Relaxed structures from a DFT study of Ag on Si's site in SiC (P63mc)

They can include metastable forms and reference structures, such as a clean host or a free molecule. Learned potentials proposed many of the starting structures, and made any amorphous part.

A periodic cell (1 Ag, 80 C and 79 Si atoms, net moment 3 μB), relaxed in HSE06:
160
Lattice="-6.1558 10.6622 0 7.6948 -2.6655 -10.0772 -12.3116 -5.3311 0" pbc="T T T"
Si -6.156 -0.002 -10.075
Si 3.077 -0.003 -10.074
Si 1.538 2.665 -10.075
Si 4.615 2.663 -10.074
Si -0.002 5.332 -10.074
Si 3.077 5.332 -10.074
C 1.333 -2.55 -8.275
C 4.826 -2.545 -8.274
C -3.08 5.095 -8.274
C -6.136 -5.305 -8.188
C -3.075 -5.329 -8.19
C -7.698 -2.667 -8.186
C -4.621 -2.658 -8.189
C -1.57 -2.664 -8.192
C -9.232 -0.001 -8.186
C -6.161 -0.009 -8.187
C -3.079 -0.001 -8.189
C -0.013 0.017 -8.191
C 3.078 0.002 -8.185
C -4.628 2.638 -8.189
C -1.53 2.646 -8.191
C -10.739 2.669 -8.189
C -7.686 2.664 -8.188
C 1.539 2.666 -8.186
C -6.158 5.329 -8.188
C 0.003 5.33 -8.185
Si -4.61 -6.216 -7.557
Si -3.092 -3.553 -7.559
Si -0.036 -3.557 -7.554
Si -6.153 -3.54 -7.557
Si -7.697 -0.893 -7.557
Si -4.617 -0.886 -7.558
Si -1.543 -0.888 -7.559
Si 1.526 -0.863 -7.553
Si 4.634 -0.856 -7.553
Si -9.218 1.776 -7.557
Si -6.159 1.763 -7.557
Si -3.077 1.773 -7.559
Si 0.001 1.777 -7.556
Si 3.077 1.778 -7.556
Si -7.695 4.441 -7.559
Si -4.637 4.413 -7.553
Si -1.522 4.418 -7.553
Si 1.542 4.441 -7.557
Ag -3.076 7.109 -7.563
Si 0.038 7.107 -7.553
C -7.691 -6.217 -5.662
C -9.234 -3.555 -5.662
C -6.156 -3.551 -5.662
C -3.081 -3.554 -5.664
C -10.774 -0.889 -5.663
C -7.696 -0.89 -5.663
C -4.617 -0.888 -5.664
C -1.539 -0.889 -5.663
C 1.537 -0.888 -5.661
C -12.306 1.779 -5.66
C -9.23 1.777 -5.663
C -6.156 1.774 -5.663
C -3.077 1.777 -5.663
C 0.001 1.777 -5.662
C -10.77 4.443 -5.663
C -7.693 4.443 -5.666
C -4.618 4.438 -5.66
C -1.539 4.44 -5.661
C -6.16 7.109 -5.661
C -3.078 7.108 -5.419
Si -6.153 -5.329 -5.041
Si -7.696 -2.666 -5.039
Si -4.617 -2.664 -5.04
Si -1.543 -2.665 -5.039
Si -9.235 -0.001 -5.042
Si -6.157 -0.002 -5.041
Si -3.078 0 -5.041
Si -0.001 0 -5.039
Si 3.079 -0.001 -5.037
Si -13.828 2.678 -5.011
Si -10.767 2.667 -5.038
Si -7.692 2.667 -5.042
Si -4.617 2.661 -5.038
Si -1.538 2.664 -5.04
Si 1.539 2.665 -5.038
Si -9.231 5.331 -5.043
Si -6.155 5.331 -5.037
Si -3.078 5.306 -5.01
Si 0 5.332 -5.038
Si -4.639 8.008 -5.01
C -10.772 -2.666 -3.15
C -7.696 -2.667 -3.152
C -4.617 -2.666 -3.153
C -12.313 0.001 -3.15
C -9.238 -0.001 -3.156
C -6.158 -0.001 -3.153
C -3.076 0.001 -3.152
C 0.003 -0.001 -3.153
C -7.693 2.669 -3.157
C -1.538 2.668 -3.153
C -12.312 5.33 -3.154
C -9.229 5.33 -3.157
C -9.232 -5.333 -3.149
C -13.838 2.672 -3.123
C -10.769 2.667 -3.15
C -4.617 2.663 -3.149
C -6.155 5.331 -3.148
C -3.079 5.315 -3.121
C -7.696 7.997 -3.149
C -4.63 8.003 -3.121
Si -10.771 -4.442 -2.519
Si -7.693 -4.443 -2.52
Si -12.311 -1.776 -2.52
Si -9.234 -1.777 -2.521
Si -6.158 -1.779 -2.525
Si -3.078 -1.778 -2.523
Si -13.85 0.887 -2.511
Si -10.774 0.89 -2.521
Si -7.702 0.892 -2.535
Si -4.618 0.888 -2.524
Si -1.531 0.893 -2.531
Si -3.078 3.543 -2.506
Si -15.389 3.555 -2.511
Si -12.303 3.558 -2.508
Si -9.231 3.554 -2.522
Si -6.155 3.553 -2.519
Si -10.771 6.213 -2.533
Si -7.694 6.22 -2.519
Si -4.619 6.218 -2.51
Si -6.164 8.89 -2.506
C -7.713 0.898 -0.651
C -10.767 -4.442 -0.625
C -12.308 -1.773 -0.626
C -9.232 -1.776 -0.626
C -6.157 -1.779 -0.631
C -13.853 0.886 -0.619
C -10.777 0.89 -0.627
C -4.617 0.888 -0.629
C -1.519 0.899 -0.647
C -3.078 3.548 -0.615
C -15.389 3.554 -0.618
C -12.31 3.552 -0.618
C -9.233 3.554 -0.629
C -6.155 3.553 -0.623
C -13.847 6.219 -0.625
C -10.772 6.2 -0.65
C -7.695 6.22 -0.623
C -4.618 6.219 -0.617
C -9.233 8.885 -0.629
C -6.16 8.888 -0.615
Si -12.305 -5.327 0
Si -13.844 -2.663 0
Si -10.771 -2.664 -0.002
Si -7.694 -2.666 -0.001
Si -12.312 0.002 0
Si -9.239 0.002 -0.005
Si -6.171 0.007 -0.036
Si -3.062 0.009 -0.035
Si -10.771 2.665 0
Si -7.698 2.667 -0.004
Si -15.385 5.331 0.001
Si -12.311 5.327 -0.001
Si -9.233 5.328 -0.004
Si -10.773 7.98 -0.035

The perfect supercell (80 C and 80 Si atoms), relaxed in HSE06:
160
Lattice="-6.1558 10.6622 0 7.6948 -2.6655 -10.0772 -12.3116 -5.3311 0" pbc="T T T"
C -6.156 -5.331 -8.188
C -3.078 -5.331 -8.188
C -7.695 -2.666 -8.188
C -4.617 -2.666 -8.188
C -1.539 -2.666 -8.188
C 1.539 -2.666 -8.188
C 4.617 -2.666 -8.188
C -9.234 0 -8.188
C -6.156 0 -8.188
C -3.078 0 -8.188
C 0 0 -8.188
C 3.078 0 -8.188
C -10.773 2.666 -8.188
C -7.695 2.666 -8.188
C -4.617 2.666 -8.188
C -1.539 2.666 -8.188
C 1.539 2.666 -8.188
C -6.156 5.331 -8.188
C -3.078 5.331 -8.188
C 0 5.331 -8.188
Si -4.617 -6.22 -7.558
Si -6.156 -3.554 -7.558
Si -3.078 -3.554 -7.558
Si 0 -3.554 -7.558
Si -7.695 -0.888 -7.558
Si -4.617 -0.889 -7.558
Si -1.539 -0.889 -7.558
Si 1.539 -0.889 -7.558
Si 4.617 -0.889 -7.558
Si -9.234 1.777 -7.558
Si -6.156 1.777 -7.558
Si -3.078 1.777 -7.558
Si 0 1.777 -7.558
Si 3.078 1.777 -7.558
Si -7.695 4.443 -7.558
Si -4.617 4.443 -7.558
Si -1.539 4.443 -7.558
Si 1.539 4.443 -7.558
Si -3.078 7.108 -7.558
Si 0 7.108 -7.558
C -7.695 -6.22 -5.663
C -9.234 -3.554 -5.663
C -6.156 -3.554 -5.663
C -3.078 -3.554 -5.663
C -10.773 -0.888 -5.663
C -7.695 -0.888 -5.663
C -4.617 -0.888 -5.663
C -1.539 -0.888 -5.663
C 1.539 -0.888 -5.663
C -12.312 1.777 -5.663
C -9.234 1.777 -5.663
C -6.156 1.777 -5.663
C -3.078 1.777 -5.663
C 0 1.777 -5.663
C -10.773 4.443 -5.663
C -7.695 4.443 -5.663
C -4.617 4.443 -5.663
C -1.539 4.443 -5.663
C -6.156 7.108 -5.663
C -3.078 7.108 -5.663
Si -6.156 -5.331 -5.039
Si -7.695 -2.666 -5.039
Si -4.617 -2.666 -5.039
Si -1.539 -2.666 -5.039
Si -9.234 0 -5.039
Si -6.156 0 -5.039
Si -3.078 0 -5.039
Si 0 0 -5.039
Si 3.078 0 -5.039
Si -10.773 2.666 -5.039
Si -7.695 2.666 -5.039
Si -4.617 2.666 -5.039
Si -1.539 2.666 -5.039
Si 1.539 2.666 -5.039
Si -9.234 5.331 -5.039
Si -6.156 5.331 -5.039
Si -3.078 5.331 -5.039
Si 0 5.331 -5.039
Si -4.617 7.997 -5.039
Si -1.539 7.997 -5.039
C -9.234 -5.331 -3.15
C -10.773 -2.666 -3.15
C -7.695 -2.666 -3.15
C -4.617 -2.666 -3.15
C -12.312 0 -3.15
C -9.234 0 -3.15
C -6.156 0 -3.15
C -3.078 0 -3.15
C 0 0 -3.15
C -13.851 2.666 -3.15
C -10.773 2.666 -3.15
C -7.695 2.666 -3.15
C -4.617 2.666 -3.15
C -1.539 2.666 -3.15
C -12.312 5.331 -3.15
C -9.234 5.331 -3.15
C -6.156 5.331 -3.15
C -3.078 5.331 -3.15
C -7.695 7.997 -3.15
C -4.617 7.997 -3.15
Si -10.773 -4.443 -2.519
Si -7.695 -4.443 -2.519
Si -12.312 -1.777 -2.519
Si -9.234 -1.777 -2.519
Si -6.156 -1.777 -2.519
Si -3.078 -1.777 -2.519
Si -13.851 0.889 -2.519
Si -10.773 0.889 -2.519
Si -7.695 0.889 -2.519
Si -4.617 0.889 -2.519
Si -1.539 0.889 -2.519
Si -15.39 3.554 -2.519
Si -12.312 3.554 -2.519
Si -9.234 3.554 -2.519
Si -6.156 3.554 -2.519
Si -3.078 3.554 -2.519
Si -10.773 6.22 -2.519
Si -7.695 6.22 -2.519
Si -4.617 6.22 -2.519
Si -6.156 8.885 -2.519
C -10.773 -4.443 -0.624
C -12.312 -1.777 -0.624
C -9.234 -1.777 -0.624
C -6.156 -1.777 -0.624
C -13.851 0.888 -0.624
C -10.773 0.888 -0.624
C -7.695 0.888 -0.624
C -4.617 0.888 -0.624
C -1.539 0.888 -0.624
C -15.39 3.554 -0.624
C -12.312 3.554 -0.624
C -9.234 3.554 -0.624
C -6.156 3.554 -0.624
C -3.078 3.554 -0.624
C -13.851 6.22 -0.624
C -10.773 6.22 -0.624
C -7.695 6.22 -0.624
C -4.617 6.22 -0.624
C -9.234 8.885 -0.624
C -6.156 8.885 -0.624
Si -10.773 -2.666 0
Si -7.695 -2.666 0
Si -12.312 0 0
Si -9.234 0 0
Si -6.156 0 0
Si -3.078 0 0
Si 0 0 0
Si -13.851 2.666 0
Si -10.773 2.666 0
Si -7.695 2.666 0
Si -4.617 2.666 0
Si -1.539 2.666 0
Si -15.39 5.331 0
Si -12.312 5.331 0
Si -9.234 5.331 0
Si -6.156 5.331 0
Si -3.078 5.331 0
Si -10.773 7.997 0
Si -7.695 7.997 0
Si -4.617 7.997 0

A periodic cell (1 Ag, 80 C and 79 Si atoms, charge +1, net moment 2 μB), relaxed in HSE06:
160
Lattice="-6.1558 10.6622 0 7.6948 -2.6655 -10.0772 -12.3116 -5.3311 0" pbc="T T T"
Si -0.005 -5.33 -10.075
Si 1.538 -2.657 -10.072
Si 4.618 -2.659 -10.075
Si 0.004 0.001 -10.075
Si -4.651 2.656 -10.051
Si 1.548 2.664 -10.074
Si 0.006 5.331 -10.069
Si 3.078 5.33 -10.076
Si -1.506 2.657 -10.049
Si -3.077 5.371 -10.036
C -6.158 -5.332 -8.193
C -3.076 -5.333 -8.193
C -7.697 -2.666 -8.192
C -4.616 -2.665 -8.193
C -1.537 -2.664 -8.192
C 1.538 -2.663 -8.186
C 4.616 -2.667 -8.191
C -9.235 -0.001 -8.188
C -6.16 -0.001 -8.191
C -3.077 0.003 -8.191
C -0.001 0.001 -8.188
C 3.072 0.002 -8.195
C -10.775 2.664 -8.19
C -7.698 2.66 -8.194
C -4.627 2.661 -8.166
C -1.529 2.663 -8.164
C 1.541 2.665 -8.186
C -6.152 5.332 -8.193
C -3.077 5.348 -8.157
C 0.001 5.331 -8.185
Si -4.618 -6.222 -7.569
Si -6.16 -3.554 -7.573
Si -3.073 -3.554 -7.573
Si 0 -3.553 -7.559
Si -7.698 -0.891 -7.56
Si -4.618 -0.886 -7.574
Si -1.538 -0.888 -7.56
Si 1.536 -0.887 -7.558
Si 4.608 -0.891 -7.576
Si -9.237 1.776 -7.559
Si -6.165 1.771 -7.551
Si -3.077 1.776 -7.552
Si 3.078 1.776 -7.559
Si -7.687 4.436 -7.576
Si -4.617 4.445 -7.55
Si 1.54 4.442 -7.555
Si -0.001 7.109 -7.557
Si 0.01 1.773 -7.546
Si -1.535 4.446 -7.547
Si -3.079 7.121 -7.543
C -7.718 -6.23 -5.69
C -9.235 -3.555 -5.663
C -6.163 -3.555 -5.675
C -3.071 -3.556 -5.675
C -10.773 -0.889 -5.661
C -7.697 -0.89 -5.664
C -4.617 -0.877 -5.676
C -1.541 -0.89 -5.664
C 1.532 -0.89 -5.665
C -12.313 1.779 -5.662
C -9.235 1.778 -5.663
C -6.156 1.771 -5.66
C -3.076 1.776 -5.66
C 0.003 1.775 -5.656
C -10.773 4.442 -5.671
C -7.672 4.429 -5.691
C -4.612 4.439 -5.66
C -1.536 4.443 -5.657
C -6.156 7.105 -5.664
C -3.082 7.109 -5.655
Si -6.176 -5.341 -5.094
Si -4.617 -2.672 -5.102
Si -9.215 5.32 -5.094
Si -7.701 -2.665 -5.044
Si -1.534 -2.665 -5.044
Si -12.31 0.001 -5.038
Si -9.236 0 -5.041
Si -6.161 -0.003 -5.044
Si -3.074 0.001 -5.044
Si -0.002 -0.001 -5.038
Si 3.067 -0.002 -5.045
Si -10.774 2.666 -5.043
Si -7.693 2.661 -5.047
Si -4.616 2.662 -5.039
Si -1.536 2.666 -5.037
Si 1.539 2.666 -5.038
Si -6.147 5.328 -5.043
Si -3.075 5.33 -5.037
Si -4.619 7.997 -5.037
Si -1.544 7.995 -5.044
C -12.53 5.234 -3.251
C -9.016 5.233 -3.251
C -9.272 -5.334 -3.155
C -7.707 -2.664 -3.15
C -4.617 -2.465 -3.231
C -9.236 0.002 -3.15
C -6.156 0.007 -3.155
C -3.078 0.01 -3.154
C -13.867 2.653 -3.154
C -7.677 2.653 -3.156
C -4.613 2.661 -3.15
C -6.119 5.326 -3.154
C -3.07 5.326 -3.15
C -7.685 7.996 -3.151
C -10.778 -2.664 -3.149
C -12.309 0.002 -3.149
C -0.01 -0.001 -3.15
C -10.773 2.67 -3.15
C -1.538 2.667 -3.15
C -4.619 7.994 -3.149
Si -10.793 -4.439 -2.518
Si -7.752 -4.436 -2.514
Si -12.312 -1.774 -2.519
Si -9.247 -1.772 -2.517
Si -6.199 -1.764 -2.497
Si -3.035 -1.76 -2.497
Si -13.85 0.878 -2.518
Si -10.774 0.887 -2.518
Si -7.701 0.884 -2.514
Si -4.617 0.89 -2.514
Si -1.534 0.896 -2.515
Si -12.326 3.522 -2.512
Si -9.222 3.523 -2.511
Si -15.399 3.554 -2.519
Si -6.145 3.553 -2.518
Si -3.076 3.552 -2.518
Ag -10.772 6.193 -2.524
Si -7.639 6.226 -2.512
Si -4.597 6.22 -2.517
Si -6.148 8.889 -2.516
C -10.779 -4.442 -0.625
C -12.312 -1.775 -0.626
C -9.235 -1.775 -0.625
C -6.158 -1.773 -0.617
C -13.85 0.888 -0.625
C -10.772 0.893 -0.625
C -7.696 0.891 -0.624
C -4.618 0.888 -0.624
C -1.54 0.89 -0.624
C -15.392 3.553 -0.627
C -12.315 3.557 -0.624
C -9.232 3.558 -0.624
C -6.156 3.555 -0.626
C -3.078 3.554 -0.626
C -13.861 6.221 -0.625
C -7.685 6.221 -0.623
C -4.613 6.22 -0.624
C -9.231 8.888 -0.618
C -6.156 8.885 -0.623
C -10.773 6.236 -0.381
Si -10.775 -2.665 -0.004
Si -12.311 0.001 -0.005
Si -9.235 0.002 -0.001
Si -0.002 0 0
Si -13.857 2.663 -0.003
Si -10.773 2.668 0
Si -4.617 2.668 -0.003
Si -1.539 2.668 -0.004
Si -15.4 5.327 -0.002
Si -3.077 5.33 -0.002

A periodic cell (1 Ag, 80 C and 79 Si atoms, charge -3), relaxed in HSE06:
160
Lattice="-6.1558 10.6622 0 7.6948 -2.6655 -10.0772 -12.3116 -5.3311 0" pbc="T T T"
Ag -3.074 5.334 -9.991
C -6.158 -5.326 -8.186
C -3.085 -5.334 -8.189
C -7.698 -2.668 -8.188
C -4.616 -2.663 -8.193
C -1.535 -2.666 -8.19
C 1.54 -2.666 -8.187
C 4.619 -2.664 -8.184
C -9.228 -0.002 -8.184
C -6.159 -0.005 -8.188
C -3.074 0.005 -8.189
C 0.005 0.003 -8.183
C 3.075 -0.003 -8.19
C -10.774 2.664 -8.185
C -7.696 2.664 -8.192
C -4.619 2.664 -8.19
C -1.537 2.667 -8.186
C 1.537 2.668 -8.188
C -6.159 5.329 -8.192
C 0.004 5.332 -8.181
C -3.077 5.331 -7.848
Si -4.621 -6.222 -7.559
Si -6.155 -3.553 -7.558
Si -3.074 -3.554 -7.564
Si 0.013 -3.562 -7.565
Si -7.694 -0.89 -7.555
Si -4.612 -0.884 -7.562
Si -1.536 -0.887 -7.563
Si 1.536 -0.901 -7.56
Si 4.614 -0.899 -7.563
Si -9.233 1.778 -7.559
Si -6.147 1.782 -7.566
Si -3.077 1.793 -7.564
Si -0.011 1.781 -7.559
Si 3.071 1.772 -7.563
Si -7.686 4.447 -7.567
Si 1.532 4.448 -7.559
Si -0.009 7.103 -7.557
Si -4.606 4.449 -7.538
Si -1.549 4.45 -7.534
Si -3.077 7.095 -7.535
C -7.698 -6.215 -5.668
C -9.239 -3.558 -5.671
C -6.155 -3.551 -5.671
C -3.077 -3.554 -5.675
C -10.764 -0.889 -5.657
C -7.693 -0.892 -5.664
C -4.614 -0.886 -5.674
C -1.539 -0.889 -5.668
C 1.534 -0.886 -5.659
C -12.313 1.777 -5.652
C -9.235 1.776 -5.66
C -6.16 1.775 -5.672
C -3.078 1.787 -5.665
C 0.001 1.773 -5.658
C -10.776 4.442 -5.666
C -7.699 4.439 -5.672
C -6.148 7.103 -5.665
C -4.653 4.422 -5.624
C -1.5 4.424 -5.619
C -3.077 7.15 -5.621
Si -3.078 5.331 -5.084
Si -6.163 -5.329 -5.043
Si -7.698 -2.672 -5.043
Si -4.614 -2.663 -5.029
Si -1.532 -2.673 -5.045
Si -12.305 -0.004 -5.022
Si -9.228 -0.002 -5.032
Si -6.151 0.004 -5.044
Si -3.079 0.01 -5.045
Si -0.004 -0.002 -5.034
Si 3.074 -0.003 -5.039
Si -13.854 2.674 -5.023
Si -10.775 2.668 -5.032
Si -7.692 2.667 -5.038
Si -4.625 2.665 -5.027
Si -1.534 2.666 -5.023
Si 1.537 2.663 -5.037
Si -9.23 5.331 -5.045
Si -6.161 5.324 -5.027
Si -4.615 8 -5.024
C -9.24 -5.335 -3.15
C -7.707 -2.677 -3.177
C -4.616 -2.665 -3.159
C -6.151 0.011 -3.177
C -3.081 0.012 -3.175
C -7.693 2.666 -3.152
C -12.325 5.328 -3.176
C -9.221 5.331 -3.177
C -3.077 5.331 -3.16
C -7.686 7.988 -3.176
C -10.776 -2.667 -3.148
C -12.301 0.006 -3.134
C -9.228 -0.001 -3.143
C -0.008 -0.004 -3.143
C -13.843 2.668 -3.137
C -10.768 2.672 -3.143
C -4.617 2.66 -3.14
C -1.539 2.66 -3.137
C -6.16 5.333 -3.14
C -4.622 7.998 -3.137
Si -10.779 -4.447 -2.515
Si -7.691 -4.441 -2.523
Si -12.314 -1.776 -2.513
Si -9.228 -1.784 -2.507
Si -6.172 -1.77 -2.511
Si -3.061 -1.767 -2.51
Si -13.854 0.887 -2.52
Si -10.764 0.895 -2.507
Si -7.68 0.886 -2.506
Si -4.616 0.878 -2.518
Si -1.551 0.883 -2.501
Si -15.389 3.551 -2.514
Si -12.309 3.565 -2.501
Si -9.227 3.568 -2.506
Si -6.155 3.554 -2.515
Si -3.081 3.556 -2.52
Si -10.773 6.203 -2.511
Si -7.702 6.226 -2.518
Si -4.615 6.217 -2.52
Si -6.167 8.878 -2.501
C -6.383 -1.653 -0.733
C -2.845 -1.644 -0.731
C -10.776 5.962 -0.732
C -10.777 -4.445 -0.621
C -12.321 -1.763 -0.62
C -9.281 -1.787 -0.617
C -13.86 0.874 -0.622
C -10.768 0.895 -0.617
C -7.697 0.92 -0.615
C -4.616 0.887 -0.628
C -1.525 0.932 -0.611
C -15.377 3.55 -0.62
C -12.335 3.519 -0.613
C -9.205 3.538 -0.615
C -6.152 3.557 -0.62
C -3.085 3.554 -0.622
C -13.856 6.215 -0.633
C -7.693 6.222 -0.627
C -4.613 6.218 -0.621
C -6.111 8.876 -0.611
Si -13.85 -2.651 0
Si -10.791 -2.665 -0.002
Si -7.688 -2.65 -0.021
Si -12.307 0.008 -0.005
Si -9.222 -0.003 -0.008
Si -6.164 -0.026 -0.018
Si -3.066 -0.018 -0.014
Si -0.008 -0.006 -0.003
Si -13.85 2.65 -0.001
Si -16.911 2.666 0
Si -10.764 2.68 -0.006
Si -7.694 2.666 0.001
Si -4.621 2.651 -0.007
Si -15.382 5.335 -0.008
Si -12.292 5.33 -0.019
Si -9.257 5.338 -0.017
Si -6.166 5.338 -0.006
Si -3.084 5.323 -0.002
Si -7.702 8.016 -0.013

A periodic cell (1 Ag, 80 C and 79 Si atoms, charge -2, net moment 1 μB), relaxed in HSE06:
160
Lattice="-6.1558 10.6622 0 7.6948 -2.6655 -10.0772 -12.3116 -5.3311 0" pbc="T T T"
Si -4.597 2.667 -10.055
Si -3.069 5.308 -10.054
Si -1.551 2.675 -10.042
C -6.158 -5.33 -8.194
C -3.077 -5.33 -8.194
C -7.695 -2.668 -8.19
C -4.616 -2.66 -8.194
C -1.537 -2.663 -8.194
C 1.54 -2.664 -8.189
C 4.615 -2.667 -8.196
C -9.236 -0.001 -8.188
C -6.167 0.001 -8.197
C -3.074 0.007 -8.199
C 0.002 0 -8.185
C 3.071 0.002 -8.199
C -10.776 2.665 -8.191
C -7.7 2.66 -8.195
C -4.642 2.65 -8.151
C 1.543 2.664 -8.183
C -6.15 5.331 -8.199
C -0.001 5.331 -8.186
C -3.076 5.356 -8.151
C -1.51 2.652 -8.143
Si -4.619 -6.219 -7.557
Si -6.154 -3.553 -7.552
Si 0.001 -3.557 -7.562
Si -3.077 -3.55 -7.56
Si -7.695 -0.891 -7.557
Si -4.618 -0.872 -7.573
Si -1.542 -0.885 -7.559
Si 1.536 -0.891 -7.559
Si 4.606 -0.894 -7.571
Si -9.236 1.779 -7.558
Si -3.077 1.783 -7.552
Si 3.08 1.775 -7.556
Si -7.686 4.438 -7.572
Si -4.613 4.439 -7.555
Si 1.537 4.442 -7.556
Si -0.004 7.109 -7.557
Si -6.165 1.773 -7.543
Si 0.009 1.773 -7.535
Si -1.542 4.441 -7.549
Si -3.079 7.113 -7.542
C -7.718 -6.232 -5.705
C -9.231 -3.557 -5.662
C -6.154 -3.554 -5.669
C -3.076 -3.547 -5.677
C -10.772 -0.889 -5.66
C -7.696 -0.891 -5.662
C -4.618 -0.861 -5.705
C -1.542 -0.885 -5.663
C 1.531 -0.89 -5.664
C -12.315 1.78 -5.662
C -9.237 1.777 -5.663
C -6.167 1.775 -5.652
C -3.075 1.784 -5.656
C -10.777 4.442 -5.672
C -7.682 4.436 -5.693
C -4.617 4.443 -5.658
C -1.535 4.447 -5.653
C -6.158 7.108 -5.665
C -3.083 7.112 -5.651
C 0.01 1.773 -5.644
Si -9.231 5.334 -5.06
Si -6.177 -5.343 -5.031
Si -10.765 -2.668 -5.031
Si -7.683 -2.673 -5.033
Si -1.545 -2.666 -5.037
Si -4.614 -2.641 -5.04
Si -12.31 0.005 -5.035
Si -9.23 0 -5.036
Si -6.152 -0.001 -5.036
Si -3.084 0.006 -5.036
Si -0.004 -0.003 -5.031
Si 3.077 -0.008 -5.039
Si -10.776 2.675 -5.034
Si -7.699 2.67 -5.035
Si -4.621 2.665 -5.039
Si -1.535 2.669 -5.035
Si -6.158 5.33 -5.039
Si -3.08 5.332 -5.036
Si -4.622 7.996 -5.035
Si -1.546 8.002 -5.032
C -4.588 -2.425 -3.252
C -9.275 -5.333 -3.151
C -12.521 5.188 -3.247
C -9.033 5.23 -3.244
C -7.691 8.006 -3.151
C -10.768 -2.664 -3.144
C -7.686 -2.673 -3.149
C -12.306 0.002 -3.147
C -9.233 -0.002 -3.148
C -6.169 0.019 -3.148
C -3.054 0.042 -3.147
C -0.011 0.003 -3.144
C -13.874 2.62 -3.146
C -10.778 2.665 -3.149
C -7.694 2.656 -3.147
C -4.62 2.666 -3.148
C -1.528 2.681 -3.145
C -6.131 5.336 -3.148
C -3.078 5.317 -3.147
C -4.623 7.995 -3.147
Si -7.695 -4.475 -2.535
Si -10.784 -4.446 -2.521
Si -12.303 -1.769 -2.519
Si -9.218 -1.784 -2.521
Si -6.127 -1.774 -2.534
Si -3.085 -1.755 -2.532
Si -13.858 0.873 -2.52
Si -10.77 0.896 -2.521
Si -7.692 0.892 -2.521
Si -4.617 0.887 -2.525
Si -1.537 0.907 -2.519
Si -15.392 3.55 -2.526
Si -3.081 3.55 -2.521
Si -12.341 3.554 -2.53
Si -9.237 3.558 -2.516
Si -6.16 3.558 -2.523
Ag -10.795 6.229 -2.515
Si -7.685 6.228 -2.516
Si -4.608 6.217 -2.52
Si -6.162 8.886 -2.519
C -10.774 -4.443 -0.624
C -12.309 -1.775 -0.625
C -9.228 -1.778 -0.625
C -6.144 -1.781 -0.628
C -13.852 0.883 -0.624
C -10.77 0.89 -0.625
C -7.692 0.889 -0.623
C -4.617 0.889 -0.626
C -1.538 0.893 -0.623
C -15.394 3.552 -0.63
C -12.318 3.55 -0.625
C -9.231 3.56 -0.621
C -6.158 3.556 -0.626
C -3.079 3.552 -0.625
C -13.847 6.211 -0.627
C -7.694 6.219 -0.618
C -4.615 6.219 -0.622
C -9.233 8.888 -0.627
C -6.157 8.885 -0.622
C -10.763 6.211 -0.359
Si -13.849 -2.664 -0.001
Si -10.768 -2.665 -0.004
Si -7.678 -2.675 -0.016
Si -12.309 0.003 -0.002
Si -9.23 0 -0.005
Si -6.152 -0.011 -0.006
Si -3.079 -0.009 -0.007
Si -0.001 0 -0.002
Si -13.85 2.669 -0.008
Si -10.774 2.678 -0.011
Si -7.7 2.669 -0.002
Si -4.622 2.664 -0.007
Si -15.381 5.33 -0.008
Si -6.161 5.333 0
Si -3.078 5.33 0
Si -7.705 7.995 -0.005
Si -4.618 7.998 -0.002
